Relaxed crystal structures

Ba3YRu2O9 (P63/mmc), relaxed in r2SCAN:
{"group": "P6_3/mmc", "cell": {"a": 5.911, "c": 14.48}, "sites": [["Ba", "2b", 0, 0, 0.25], ["Ba", "4f", "1/3", "2/3", 0.0981], ["Y", "2a", 0, 0, 0], ["Ru", "4f", "1/3", "2/3", 0.6617], ["O", "6h", 0.5112, 0.0224, 0.25], ["O", "12k", 0.1756, 0.3512, 0.5887]]}

Ba2Mo5O6N3 (P-4m2), relaxed in r2SCAN:
{"group": "P-4m2", "cell": {"a": 4.063, "c": 12.215}, "sites": [["Ba", "2e", 0, 0, 0.3306], ["Mo", "2g", 0, 0.5, 0.0041], ["Mo", "2f", 0.5, 0.5, 0.1642], ["Mo", "1c", 0.5, 0.5, 0.5], ["N", "1a", 0, 0, 0], ["N", "2g", 0, 0.5, 0.1675], ["O", "2g", 0, 0.5, 0.8311], ["O", "2f", 0.5, 0.5, 0.3353], ["O", "2g", 0, 0.5, 0.5005]]}

BaMo3O3N2 (P-4m2), relaxed in r2SCAN:
{"group": "P-4m2", "cell": {"a": 4.078, "c": 20.234}, "sites": [["Ba", "2e", 0, 0, 0.2999], ["Ba", "1d", 0, 0, 0.5], ["Mo", "1b", 0.5, 0.5, 0], ["Mo", "2g", 0, 0.5, 0.1026], ["Mo", "2g", 0, 0.5, 0.8998], ["Mo", "2f", 0.5, 0.5, 0.1994], ["Mo", "2f", 0.5, 0.5, 0.4018], ["N", "2g", 0, 0.5, -0.0008], ["N", "2e", 0, 0, 0.1021], ["N", "2g", 0, 0.5, 0.2023], ["O", "2g", 0, 0.5, 0.7967], ["O", "2f", 0.5, 0.5, 0.3041], ["O", "2g", 0, 0.5, 0.4023], ["O", "2g", 0, 0.5, 0.5981], ["O", "1c", 0.5, 0.5, 0.5]]}

BaRuO3 (Pm-3m), no spin, relaxed in r2SCAN:
{"group": "Pm-3m", "cell": {"a": 3.998}, "sites": [["Ba", "1a", 0, 0, 0], ["Ru", "1b", 0.5, 0.5, 0.5], ["O", "3c", 0, 0.5, 0.5]]}

BaMo3O3N2 (Pmna), relaxed in r2SCAN:
{"group": "Pmna", "cell": {"a": 5.753, "b": 20.281, "c": 5.761}, "sites": [["Ba", "4h", 0, 0.2984, 0.5066], ["Ba", "2c", 0.5, 0.5, 0], ["Mo", "2a", 0, 0, 0], ["Mo", "4g", 0.25, 0.1004, 0.25], ["Mo", "4g", 0.25, 0.8987, 0.25], ["Mo", "4h", 0, 0.1995, 0.0188], ["Mo", "4h", 0, 0.4017, 0.0017], ["N", "4g", 0.25, -0.0007, 0.25], ["N", "4h", 0, 0.102, 0.5016], ["N", "4g", 0.25, 0.2023, 0.25], ["O", "4g", 0.25, 0.7967, 0.25], ["O", "4h", 0, 0.3045, -0.0004], ["O", "4g", 0.25, 0.4021, 0.25], ["O", "4g", 0.25, 0.5976, 0.25], ["O", "2d", 0, 0.5, 0]]}

Ba2Mo5O8N (P4/mmm), relaxed in r2SCAN:
{"group": "P4/mmm", "cell": {"a": 4.082, "c": 12.157}, "sites": [["Ba", "2g", 0, 0, 0.3331], ["Mo", "2f", 0, 0.5, 0], ["Mo", "2h", 0.5, 0.5, 0.1634], ["Mo", "1d", 0.5, 0.5, 0.5], ["N", "1a", 0, 0, 0], ["O", "4i", 0, 0.5, 0.1687], ["O", "2h", 0.5, 0.5, 0.3296], ["O", "2e", 0, 0.5, 0.5]]}

Ba4Mo13O14N7 (P4/mmm), relaxed in r2SCAN:
{"group": "P4/mmm", "cell": {"a": 4.078, "c": 28.376}, "sites": [["Ba", "2g", 0, 0, 0.287], ["Ba", "2g", 0, 0, 0.429], ["Mo", "2f", 0, 0.5, 0], ["Mo", "2h", 0.5, 0.5, 0.0719], ["Mo", "4i", 0, 0.5, 0.1432], ["Mo", "2h", 0.5, 0.5, 0.2137], ["Mo", "2h", 0.5, 0.5, 0.3586], ["Mo", "1d", 0.5, 0.5, 0.5], ["N", "1a", 0, 0, 0], ["N", "4i", 0, 0.5, 0.0728], ["N", "2g", 0, 0, 0.146], ["O", "4i", 0, 0.5, 0.2174], ["O", "2h", 0.5, 0.5, 0.2868], ["O", "4i", 0, 0.5, 0.3586], ["O", "2h", 0.5, 0.5, 0.4303], ["O", "2e", 0, 0.5, 0.5]]}

Ba4Mo13O14N7 (P4/mmm), no spin, relaxed in r2SCAN:
{"group": "P4/mmm", "cell": {"a": 4.07, "c": 28.358}, "sites": [["Ba", "2g", 0, 0, 0.2861], ["Ba", "2g", 0, 0, 0.4291], ["Mo", "2f", 0, 0.5, 0], ["Mo", "2h", 0.5, 0.5, 0.072], ["Mo", "4i", 0, 0.5, 0.1433], ["Mo", "2h", 0.5, 0.5, 0.2138], ["Mo", "2h", 0.5, 0.5, 0.3588], ["Mo", "1d", 0.5, 0.5, 0.5], ["N", "1a", 0, 0, 0], ["N", "4i", 0, 0.5, 0.0729], ["N", "2g", 0, 0, 0.1465], ["O", "4i", 0, 0.5, 0.2178], ["O", "2h", 0.5, 0.5, 0.2879], ["O", "4i", 0, 0.5, 0.3587], ["O", "2h", 0.5, 0.5, 0.4295], ["O", "2e", 0, 0.5, 0.5]]}

Ba4Mo13O14N7 (Pmna), relaxed in r2SCAN:
{"group": "Pmna", "cell": {"a": 5.753, "b": 28.47, "c": 5.758}, "sites": [["Ba", "4h", 0, 0.1414, 0.5064], ["Ba", "4h", 0, 0.2861, 0.5006], ["Mo", "4g", 0.25, -0.0005, 0.25], ["Mo", "4h", 0, 0.0702, 0.0198], ["Mo", "4h", 0, 0.2143, 0.0015], ["Mo", "4h", 0, 0.359, 0.0001], ["Mo", "4g", 0.25, 0.4289, 0.25], ["Mo", "4g", 0.25, 0.5711, 0.25], ["Mo", "2d", 0, 0.5, 0], ["N", "2b", 0.5, 0, 0], ["N", "4g", 0.25, 0.0716, 0.25], ["N", "4h", 0, 0.4262, 0.5], ["N", "4g", 0.25, 0.5, 0.25], ["O", "4g", 0.25, 0.9273, 0.25], ["O", "4h", 0, 0.1439, -0.0002], ["O", "4g", 0.25, 0.2146, 0.25], ["O", "4g", 0.25, 0.7853, 0.25], ["O", "4h", 0, 0.2853, 0.0003], ["O", "4g", 0.25, 0.3551, 0.25], ["O", "4g", 0.25, 0.6449, 0.25]]}

Ba4Mo13O14N7 (R-3m), relaxed in r2SCAN:
{"group": "R-3m", "cell": {"a": 5.784, "c": 49.105}, "sites": [["Ba", "6c", 0, 0, 0.4291], ["Ba", "6c", 0, 0, 0.1431], ["Mo", "6c", 0, 0, 0.3594], ["Mo", "18h", 0.822, 0.178, 0.0224], ["Mo", "6c", 0, 0, 0.0716], ["Mo", "6c", 0, 0, 0.7853], ["Mo", "3b", 0, 0, 0.5], ["N", "3a", 0, 0, 0], ["N", "18h", 0.1624, 0.8376, 0.0484], ["O", "6c", 0, 0, 0.7152], ["O", "18h", 0.8369, 0.1631, 0.0976], ["O", "18h", 0.498, 0.502, 0.1434]]}
